Relaxed structures from a DFT study of the ligand transfer F* + HI → I* + HF, which hands I to a top Al atom (originally bonded to 3 O and 3 F) on fluorinated α-Al2O3(0001), with 15.3 F per nm²

They can include metastable forms and reference structures, such as a clean host or a free molecule. Learned potentials proposed many of the starting structures, and made any amorphous part.

A slab (Al42F42HIO42), relaxed in r2SCAN+rVV10 with the first 28 atoms held:
128
Lattice="12.5758 0 0 -6.2879 10.891 0 0 0 22.5" pbc="T T F"
F 10.91 0.639 6
F 1.387 1.123 6
F 3.873 1.349 6
F 6.419 2.195 6
F 9.472 2.679 6
F -0.618 2.905 6
F 1.928 3.751 6
F 4.981 4.235 6
F 7.466 4.461 6
F -2.563 5.307 6
F 0.489 5.791 6
F 2.975 6.017 6
F 5.521 6.863 6
F -4.002 7.347 6
F -1.516 7.573 6
F 1.03 8.419 6
F 4.082 8.903 6
F 6.568 9.129 6
F -3.462 9.975 6
F -0.409 10.459 6
F 2.077 10.684 6
Al 5.391 1.038 6.824
Al 0.899 2.593 6.824
Al 8.984 4.149 6.824
Al 4.492 5.705 6.824
Al 0.001 7.261 6.824
Al -4.491 8.817 6.824
Al 3.594 10.373 6.824
Al 2.696 0.519 7.152
Al 10.78 2.075 7.152
Al 6.289 3.631 7.153
Al 1.797 5.187 7.152
Al -2.694 6.742 7.153
Al 5.39 8.298 7.153
Al 0.899 9.854 7.153
O 4.28 0.076 8.066
O 6.778 0.556 8.066
O 9.605 0.924 8.066
O -0.211 1.632 8.065
O 2.287 2.112 8.066
O 5.113 2.479 8.066
O 7.873 3.188 8.065
O 10.371 3.668 8.066
O 0.622 4.035 8.066
O 3.382 4.744 8.065
O 5.88 5.224 8.065
O 8.707 5.592 8.066
O -1.11 6.3 8.066
O 1.389 6.78 8.066
O 4.215 7.147 8.066
O 6.975 7.855 8.066
O -3.103 8.336 8.066
O -0.276 8.703 8.066
O 2.484 9.411 8.066
O 4.982 9.891 8.066
O -4.768 10.259 8.066
Al 0.001 0 8.88
Al 8.085 1.556 8.881
Al 3.594 3.113 8.879
Al -0.897 4.668 8.882
Al 7.188 6.223 8.881
Al 2.695 7.78 8.881
Al -1.796 9.335 8.881
Al 5.391 1.037 9.426
Al 0.899 2.593 9.425
Al 8.984 4.149 9.426
Al 4.493 5.706 9.425
Al 0.001 7.261 9.426
Al -4.491 8.815 9.425
Al 3.594 10.372 9.426
O 8.362 0.112 10.241
O 11.189 0.482 10.241
O 1.114 0.962 10.242
O 3.869 1.668 10.243
O 6.697 2.038 10.242
O 9.196 2.517 10.241
O -0.622 3.224 10.24
O 2.207 3.594 10.241
O 4.706 4.073 10.241
O 7.464 4.78 10.241
O -2.286 5.15 10.242
O 0.214 5.628 10.241
O 2.973 6.336 10.241
O 5.799 6.706 10.241
O 8.299 7.184 10.242
O -1.519 7.892 10.242
O 1.308 8.262 10.241
O 3.807 8.74 10.242
O 6.566 9.448 10.242
O -3.184 9.817 10.241
O -0.684 10.296 10.242
Al 2.696 0.516 11.158
Al 10.779 2.075 11.162
Al 6.291 3.63 11.163
Al 1.798 5.187 11.161
Al -2.693 6.742 11.165
Al 5.39 8.297 11.164
Al 0.899 9.854 11.164
Al 8.086 1.556 11.477
Al 3.598 3.115 11.472
Al -0.898 4.668 11.478
Al 7.187 6.224 11.477
Al 2.695 7.779 11.477
Al -1.795 9.335 11.477
Al 6.287 10.889 11.474
F 7.056 0.401 12.31
F 9.602 1.24 12.308
F -0.481 1.47 12.308
F 2.564 1.961 12.314
F 5.108 2.798 12.31
F 7.601 3.024 12.31
F -1.926 3.511 12.309
F 0.62 4.349 12.305
F 3.107 4.578 12.311
F 6.158 5.068 12.309
F 8.702 5.909 12.311
F -1.382 6.136 12.311
F 1.666 6.623 12.309
F 4.21 7.465 12.31
F 6.702 7.693 12.31
F -2.825 8.181 12.311
F -0.281 9.022 12.311
F 2.21 9.248 12.31
F 5.259 9.736 12.31
F -4.773 10.585 12.314
F -2.284 10.806 12.309
H 1.253 2.404 14.244
I 0.589 2.847 15.644

A slab (Al42F41IO42), relaxed in r2SCAN+rVV10 with the first 28 atoms held:
126
Lattice="12.5758 0 0 -6.2879 10.891 0 0 0 22.5" pbc="T T F"
F 10.91 0.639 6
F 1.387 1.123 6
F 3.873 1.349 6
F 6.419 2.195 6
F 9.472 2.679 6
F -0.618 2.905 6
F 1.928 3.751 6
F 4.981 4.235 6
F 7.466 4.461 6
F -2.563 5.307 6
F 0.489 5.791 6
F 2.975 6.017 6
F 5.521 6.863 6
F -4.002 7.347 6
F -1.516 7.573 6
F 1.03 8.419 6
F 4.082 8.903 6
F 6.568 9.129 6
F -3.462 9.975 6
F -0.409 10.459 6
F 2.077 10.684 6
Al 5.391 1.038 6.824
Al 0.899 2.593 6.824
Al 8.984 4.149 6.824
Al 4.492 5.705 6.824
Al 0.001 7.261 6.824
Al -4.491 8.817 6.824
Al 3.594 10.373 6.824
Al 6.29 3.63 7.149
Al 1.797 5.186 7.148
Al 2.693 0.517 7.157
Al 10.781 2.075 7.153
Al -2.694 6.744 7.151
Al 5.39 8.302 7.158
Al 0.9 9.853 7.154
O 4.28 0.075 8.063
O 6.784 0.555 8.065
O 9.613 0.921 8.072
O -0.216 1.632 8.073
O 2.286 2.111 8.062
O 5.117 2.479 8.062
O 7.874 3.186 8.06
O 10.37 3.672 8.058
O 0.624 4.037 8.058
O 3.384 4.741 8.06
O 5.881 5.222 8.059
O 8.704 5.593 8.06
O -1.11 6.303 8.061
O 1.386 6.78 8.056
O 4.215 7.15 8.066
O 6.969 7.864 8.078
O -3.107 8.336 8.063
O -0.277 8.704 8.062
O 2.49 9.41 8.07
O 4.987 9.892 8.089
O -4.779 10.254 8.086
Al -0.001 0.013 8.921
Al 8.093 1.557 8.879
Al 3.596 3.107 8.874
Al -0.896 4.671 8.872
Al 7.186 6.223 8.873
Al 2.689 7.772 8.873
Al -1.8 9.333 8.877
Al 5.399 1.034 9.419
Al 0.897 2.598 9.423
Al 8.99 4.152 9.417
Al 4.489 5.697 9.416
Al -0.001 7.265 9.419
Al -4.504 8.822 9.446
Al 3.606 10.368 9.444
O 1.119 0.96 10.234
O 3.88 1.676 10.226
O 6.703 2.032 10.238
O 9.199 2.52 10.227
O -0.629 3.251 10.21
O 2.208 3.594 10.232
O 4.709 4.071 10.235
O 7.469 4.768 10.233
O -2.285 5.165 10.228
O 0.216 5.636 10.229
O 2.958 6.33 10.212
O 5.809 6.684 10.223
O 8.3 7.181 10.238
O -1.519 7.898 10.234
O 1.312 8.262 10.228
O -3.179 9.82 10.234
O -0.677 10.296 10.234
O 8.373 0.11 10.251
O 11.192 0.477 10.294
O 3.822 8.741 10.28
O 6.543 9.447 10.34
Al 2.721 0.534 11.142
Al 1.794 5.181 11.148
Al 10.785 2.112 11.152
Al 6.29 3.619 11.155
Al -2.689 6.751 11.155
Al 5.394 8.229 11.171
Al 0.899 9.851 11.161
Al 8.093 1.557 11.475
Al 3.6 3.123 11.469
Al -0.896 4.689 11.463
Al 7.211 6.185 11.463
Al 2.687 7.76 11.467
Al -1.794 9.341 11.472
Al 0.026 0.054 11.565
F -0.388 1.653 12.225
F 4.203 7.306 12.242
F 7.072 0.397 12.313
F 9.611 1.309 12.314
F 2.579 1.97 12.299
F 5.111 2.793 12.302
F 7.599 3.024 12.304
F -1.948 3.56 12.288
F 0.614 4.354 12.294
F 3.109 4.589 12.297
F 6.164 5.052 12.301
F 8.724 5.895 12.301
F -1.37 6.161 12.296
F 1.65 6.613 12.295
F 6.717 7.634 12.302
F -2.831 8.189 12.301
F -0.285 9.018 12.305
F 2.177 9.208 12.316
F -4.69 10.607 12.298
F -2.242 10.827 12.288
I 5.095 9.862 13.572
